Relaxed surfaces of Cr2MoO7 (Cm)

Miller indices refer to the conventional cell with roughly a = 17.7 Å, b = 3.6 Å, c = 3.8 Å, beta = 102.4°. A slab's termination, or an adsorbate's site, needn't be the most stable one. Unless it was free, the lattice is the bulk crystal's, which may come from another functional.

A (100) slab (8 Cr, 4 Mo and 28 O atoms, net moment 1.3 μB), relaxed in r2SCAN with the first 18 atoms held:
40
Lattice="3.8501 0 0 0 7.2425 0 0 0 29.6856" pbc="T T F"
O 3.838 0 11.692
O 3.838 3.621 11.692
O 1.812 1.811 12.088
O 1.812 5.432 12.088
Mo 3.53 1.811 12.174
Mo 3.53 5.432 12.174
O 3.769 1.811 13.895
O 3.769 5.432 13.895
O 3.824 0 15.79
O 3.824 3.621 15.79
Cr 3.824 1.811 15.917
Cr 3.824 5.432 15.917
O 1.896 1.811 16.234
O 1.896 5.432 16.234
O 3.812 1.811 17.794
O 3.812 5.432 17.794
Cr 1.914 1.811 18.053
Cr 1.914 5.432 18.053
O 1.881 1.701 6.862
O 1.894 5.728 6.873
Cr 1.923 3.461 7.39
Cr 2.004 0.019 7.487
O 3.837 3.603 7.665
O 3.819 0.084 7.773
O 1.909 3.601 9.219
O 1.915 7.234 9.268
Cr 0.009 3.622 9.522
Cr 0.014 0.002 9.592
O 3.797 1.822 10.082
O 3.797 5.421 10.07
O 1.86 3.621 18.45
O 1.86 0 18.45
O 1.88 1.811 20.165
O 1.88 5.432 20.164
O 3.712 0 20.549
O 3.712 3.621 20.549
Mo 1.596 0 20.754
Mo 1.596 3.621 20.754
O 1.778 0 22.415
O 1.778 3.621 22.415

A (110) slab (12 Cr, 6 Mo and 42 O atoms, net moment 0.5 μB), relaxed in r2SCAN with the first 20 atoms held:
60
Lattice="3.8501 0 0 -0.0516 17.382 0 0 0 24.3517" pbc="T T F"
O 0.026 4.59 10.832
O 1.925 13.281 10.832
O 1.905 7.312 11.412
O -0.046 16.003 11.412
O 1.864 0.592 11.831
Mo 3.581 0.675 11.849
O 3.763 9.283 11.831
Mo 1.631 9.366 11.849
O 3.82 2.359 12.208
O 1.869 11.05 12.208
Cr 0.026 4.336 12.629
Cr 1.925 13.027 12.629
O 1.948 4.647 12.695
O -0.003 13.338 12.695
O 0.014 6.172 13.02
O 1.913 14.863 13.02
Cr 1.966 6.425 13.074
Cr 0.015 15.116 13.074
O 1.939 8.518 13.52
O -0.012 17.209 13.52
O 0.081 1.785 6.244
O 1.899 10.395 6.259
O 1.971 8.119 7.701
Mo 2.051 9.877 7.838
O 0.013 17.037 7.838
Mo 0.191 1.473 7.874
O 1.923 12.883 8.128
O 1.953 1.718 8.224
O 3.816 10.234 8.203
O 0.04 3.754 8.296
O 1.921 5.453 9.133
Cr 0.207 5.049 9.271
O 0.012 6.909 9.291
Cr 1.92 13.939 9.297
O -0.001 14.332 9.256
O 1.923 15.769 9.267
Cr 1.952 7.329 9.533
Cr -0.001 16.122 9.48
O 0.01 0.65 10.012
O 1.876 9.265 9.975
O 0.018 3.786 14.383
O 1.928 12.482 14.371
O 1.922 6.443 14.922
O -0.03 15.127 14.908
O -0.022 8.496 15.387
O 1.878 17.193 15.38
Mo 3.615 17.234 15.548
Mo 1.714 8.531 15.561
Cr 0.034 3.481 15.988
Cr 1.932 12.167 15.979
O 0.022 1.576 16.063
O 1.92 10.262 16.057
O 1.95 3.7 16.345
O 0.002 12.389 16.322
Cr 1.954 5.604 16.536
Cr 0.005 14.294 16.518
O 0.026 5.176 16.774
O 1.926 13.866 16.766
O 1.904 7.56 17.043
O -0.043 16.248 17.022
